Relaxed structures from a DFT study of the aqueous cleavage of the Si-Si bond of SiH-Si at a corner of a ten-atom cage cut from silicon and capped with H, as on a (111) face (a cluster model of silicon) by OH⁻; 3 further explicit waters

They can include metastable forms and fragments. Learned potentials proposed many of the starting structures.

The reactants' complex (23 H, 4 O and 10 Si atoms, charge -1, singlet), relaxed in B3LYP-D4 in a continuum of water:
37
pbc="F F F"
Si 0.082 -2.766 2.574
Si -0.012 -2.32 0.272
Si -1.968 -1.098 -0.159
Si -1.905 0.947 0.99
Si -1.807 0.489 3.291
Si 0.128 -0.75 3.776
Si 2.023 0.481 3.139
Si 1.938 0.94 0.838
Si 1.898 -1.096 -0.329
Si -0.001 2.194 0.422
O -2.013 1.789 -3.221
O 0.111 0.581 -4.158
O 2.084 1.971 -3.155
O -0.229 -1.983 -3.802
H -1.105 -3.568 2.984
H 1.301 -3.563 2.888
H -0.047 -3.606 -0.483
H -2.137 -0.88 -1.621
H -3.142 -1.881 0.321
H -3.134 1.737 0.688
H -3.012 -0.281 3.708
H -1.792 1.765 4.06
H 0.184 -1.037 5.239
H 2.077 1.756 3.907
H 3.253 -0.296 3.457
H 3.14 1.73 0.442
H 1.934 -0.862 -1.795
H 3.11 -1.883 0.039
H 0.032 3.431 1.251
H -0.055 2.614 -1.006
H -1.181 1.328 -3.582
H 0.109 0.748 -5.112
H 1.312 1.433 -3.542
H -1.685 2.394 -2.541
H 1.668 2.584 -2.532
H -1.057 -2.06 -3.306
H -0.103 -0.982 -3.94

The products' complex (23 H, 4 O and 10 Si atoms, charge -1, singlet), relaxed in B3LYP-D4 in a continuum of water:
37
pbc="F F F"
Si 1.946 -0.635 1.042
Si 0.568 1.059 1.901
Si 1.455 3.099 1.155
Si 1.577 3.226 -1.188
Si 2.671 1.348 -2.084
Si 1.775 -0.673 -1.298
Si -0.457 -0.913 -2.022
Si -1.947 -1.068 -0.194
Si -1.67 0.825 1.194
Si -0.533 3.561 -2.16
O -1.67 -2.424 0.644
O -1.044 -2.29 3.214
O 0.214 -4.1 -0.161
O -3.622 -4.186 0.961
H 1.588 -1.96 1.622
H 3.361 -0.355 1.425
H 0.642 1.04 3.392
H 2.834 3.27 1.697
H 0.635 4.236 1.664
H 2.385 4.433 -1.537
H 4.112 1.435 -1.709
H 2.595 1.403 -3.572
H 2.611 -1.788 -1.832
H -0.78 0.232 -2.919
H -0.534 -2.145 -2.861
H -3.34 -1.005 -0.752
H -2.521 0.7 2.414
H -2.079 2.089 0.519
H -1.144 4.804 -1.617
H -1.455 2.433 -1.897
H 1.009 -3.857 0.333
H -0.077 -2.293 3.245
H -0.389 3.718 -3.633
H -0.486 -3.453 0.15
H -2.895 -3.505 0.846
H -1.264 -2.331 2.237
H -4.07 -3.93 1.78

An intermediate (23 H, 4 O and 10 Si atoms, charge -1, singlet), relaxed in B3LYP-D4 in a continuum of water:
37
pbc="F F F"
Si -1.916 -1.245 1.374
Si -2.254 0.415 -0.24
Si -3.038 -0.577 -2.217
Si -1.36 -2.001 -3.018
Si -1.242 -3.735 -1.448
Si -0.407 -2.836 0.552
Si 1.707 -1.844 0.277
Si 1.741 0.407 -0.361
Si -0.257 1.611 -0.57
Si 0.66 -0.803 -2.804
O 2.547 1.178 0.973
O 2.606 3.875 1.063
O 0.763 3.816 3.099
O 1.081 1.088 3.329
H -3.21 -1.894 1.735
H -1.379 -0.636 2.629
H -3.281 1.373 0.276
H -3.338 0.507 -3.2
H -4.333 -1.27 -1.947
H -1.807 -2.575 -4.331
H -0.312 -4.811 -1.904
H -2.555 -4.396 -1.186
H -0.269 -3.927 1.568
H 2.399 -2.023 1.599
H 2.498 -2.676 -0.677
H 2.752 0.741 -1.4
H -0.311 2.732 0.426
H -0.329 2.287 -1.899
H 0.532 0.205 -3.931
H 1.646 -1.768 -3.435
H 2.075 1.072 1.833
H 3.49 4.163 1.337
H 2.668 2.885 0.974
H 1.418 3.926 2.364
H -0.091 4.047 2.705
H 0.241 0.635 3.159
H 0.866 2.054 3.299

An intermediate (23 H, 4 O and 10 Si atoms, charge -1, singlet), relaxed in B3LYP-D4 in a continuum of water:
37
pbc="F F F"
Si 0.528 -0.363 2.536
Si -1.758 0.086 2.292
Si -2.938 -1.939 2.182
Si -2.227 -3.09 0.27
Si -0.002 -3.675 0.702
Si 1.264 -1.701 0.761
Si 1.129 -0.507 -1.261
Si -0.696 0.943 -1.433
Si -2.119 1.39 0.369
Si -2.163 -1.513 -1.487
O 0.224 2.466 -1.522
O 2.031 2.985 0.452
O 4.274 2.677 -1.097
O 2.401 2.801 -3.243
H 1.299 0.915 2.568
H 0.782 -1.049 3.836
H -2.22 0.871 3.479
H -2.729 -2.711 3.443
H -4.397 -1.629 2.109
H -3.037 -4.346 0.141
H 0.541 -4.552 -0.377
H 0.174 -4.42 1.984
H 2.704 -2.038 0.989
H 2.44 0.201 -1.398
H 1.09 -1.487 -2.385
H -1.358 1.006 -2.767
H -3.543 1.225 -0.044
H -2.002 2.819 0.812
H -3.637 -1.279 -1.76
H -1.797 -2.382 -2.675
H 1.599 2.663 -2.69
H 1.334 2.789 -0.225
H -0.32 3.262 -1.636
H 1.895 2.33 1.153
H 3.517 2.739 -0.462
H 3.133 2.755 -2.592
H 4.582 1.761 -1.025
